Relaxed structures from a DFT study of the aqueous cleavage of the B-O bond of B(OH)2-OSi(OH)3 (a cluster model of borosilicate glass) by acid hydrolysis with H3O⁺; 1 further explicit water

They can include metastable forms and fragments. Learned potentials proposed many of the starting structures.

The reactants' complex (1 B, 10 H, 8 O and 1 Si atoms, charge +1, singlet), relaxed in B3LYP-D4 in a continuum of water:
20
pbc="F F F"
O -1.74 1.108 0.339
Si -0.636 1.288 -0.843
O -0.934 2.664 -1.652
O -0.735 -0.058 -1.782
O 0.878 1.485 -0.287
B 1.842 0.998 0.544
O 1.59 -0.117 1.32
O 3.067 1.589 0.637
O -0.325 -1.876 1.649
O -1.348 -2.39 -0.518
H -1.772 0.29 0.858
H -1.782 2.779 -2.107
H -0.127 -0.171 -2.53
H 2.339 -0.383 1.878
H 3.162 2.367 0.065
H 0.377 -1.162 1.521
H -1.004 -1.527 2.254
H -0.788 -2.119 0.681
H -1.147 -1.61 -1.094
H -0.916 -3.154 -0.933

The products' complex (1 B, 10 H, 8 O and 1 Si atoms, charge +1, singlet), relaxed in B3LYP-D4 in a continuum of water:
20
pbc="F F F"
O -0.354 -1.6 -0.724
Si -0.312 -0.688 -2.061
O 1.032 0.271 -1.914
O -0.243 -1.653 -3.372
O -1.559 0.341 -2.259
B -0.632 0.639 2.368
O -0.898 -0.549 1.736
O -1.393 1.202 3.346
O 0.513 1.293 1.957
O 2.29 0.57 0.279
H -0.495 -1.185 0.16
H 1.237 0.938 -2.59
H 0.379 -2.396 -3.393
H -1.698 -1.004 2.042
H -2.187 0.701 3.588
H 0.69 2.131 2.414
H 1.813 0.443 -0.625
H -2.439 -0.003 -2.472
H 2.675 -0.286 0.545
H 1.581 0.835 0.975

An intermediate (1 B, 10 H, 8 O and 1 Si atoms, charge +1, singlet), relaxed in B3LYP-D4 in a continuum of water:
20
pbc="F F F"
O -0.615 2.921 0.719
Si 0.084 1.538 0.232
O 1.246 1.194 1.349
O 0.683 1.623 -1.296
O -0.907 0.273 0.198
B -0.999 -0.986 -0.479
O -0.653 -0.583 -2.058
O -2.261 -1.609 -0.496
O 1.474 -1.36 1.859
O 0.048 -1.906 -0.063
H -1.251 3.37 0.14
H 1.922 1.843 1.598
H 1.31 2.304 -1.581
H -0.006 0.163 -2.117
H -2.973 -0.997 -0.734
H 1.055 -1.603 2.705
H 0.829 -1.677 1.042
H 1.484 -0.351 1.802
H -0.158 -2.839 -0.221
H -0.311 -1.318 -2.598

An intermediate (1 B, 10 H, 8 O and 1 Si atoms, charge +1, singlet), relaxed in B3LYP-D4 in a continuum of water:
20
pbc="F F F"
O -1.216 2.396 -0.388
Si -0.582 1.035 -0.984
O -1.717 0.457 -1.979
O 0.908 1.178 -1.639
O -0.243 -0.008 0.287
B 0.565 -1.325 0.108
O 0.528 -2.117 1.259
O 0.219 -1.952 -1.106
O 2.02 -0.719 -0.101
O -0.929 0.497 2.582
H -0.672 3.016 0.122
H -1.593 -0.424 -2.367
H 1.05 1.521 -2.535
H 0.729 -1.642 2.078
H -0.551 -2.532 -1.011
H 2.012 -0.015 -0.799
H 2.69 -1.384 -0.346
H -0.557 0.236 1.308
H -0.778 1.43 2.811
H -1.883 0.35 2.699

A reactant or product on its own (5 H and 2 O atoms, charge +1, singlet), relaxed in B3LYP-D4 in a continuum of water:
7
pbc="F F F"
O -1.129 0.096 -0.456
O 1.213 0.034 0.125
H -1.675 -0.37 0.204
H -1.448 1.016 -0.475
H 1.647 -0.706 -0.339
H 0.053 0.056 -0.137
H 1.338 -0.128 1.078
